Relaxed structures from a DFT study of the recoil ejection of As from the surface of bare In0.5Ga0.5As(110)

They can include metastable forms, forms that only their symmetry keeps from distorting, and reference structures, such as a clean host or a free molecule. Many lattices were held, and may come from another functional. Learned potentials proposed many of the starting structures, and made any amorphous part.

A slab (30 As, 15 Ga and 15 In atoms), relaxed in r2SCAN with the first 24 atoms held:
60
Lattice="10.1604 0 0 -0.0606 14.3474 0 0 0 23" pbc="T T F"
As 9.29 2.441 2
As 2.495 7.223 2.001
As 5.863 12.005 2.002
As 2.868 0.101 2.187
As 6.235 4.884 2.186
As 9.6 9.665 2.185
In 0.324 0.246 2.726
In 3.692 5.027 2.726
In 7.057 9.808 2.729
Ga 7.025 2.679 2.833
Ga 0.23 7.46 2.834
Ga 3.598 12.243 2.835
As 5.894 1.146 4.337
In 0.028 3.471 4.277
As 9.26 5.927 4.338
In 3.393 8.253 4.279
As 2.467 10.711 4.339
In 6.761 13.036 4.279
Ga 3.418 1.101 4.382
Ga 6.785 5.884 4.382
Ga -0.008 10.668 4.379
As 2.648 3.445 4.492
As 6.013 8.226 4.495
As 9.381 13.01 4.493
In 6.849 2.306 6.493
Ga 3.444 4.689 6.494
As 5.932 4.77 6.451
In 0.051 7.089 6.49
As 2.679 7.056 6.544
Ga 6.819 9.469 6.491
As 9.305 9.553 6.452
As 6.042 11.833 6.543
In 3.41 11.871 6.498
Ga 0.017 14.256 6.494
As 2.503 14.337 6.452
As 9.476 2.279 6.552
As 2.54 3.534 8.503
As 5.911 8.31 8.497
As 9.275 13.09 8.499
As 6.069 1.013 8.644
Ga 0.075 3.463 8.622
As 9.434 5.804 8.645
Ga 3.443 8.238 8.606
Ga 6.809 13.014 8.605
In 3.441 1.072 8.718
In 6.807 5.849 8.721
In 0.023 10.635 8.724
As 2.649 10.587 8.657
Ga 7.123 2.589 10.164
Ga 0.329 7.381 10.158
Ga 3.701 12.165 10.181
In 0.3 0.252 10.285
In 3.669 5.047 10.286
In 7.033 9.819 10.286
As 9.468 2.603 10.817
As 2.673 7.394 10.807
As 6.052 12.172 10.811
As 6.142 4.646 10.998
As 9.509 9.432 10.999
As 2.715 14.224 11
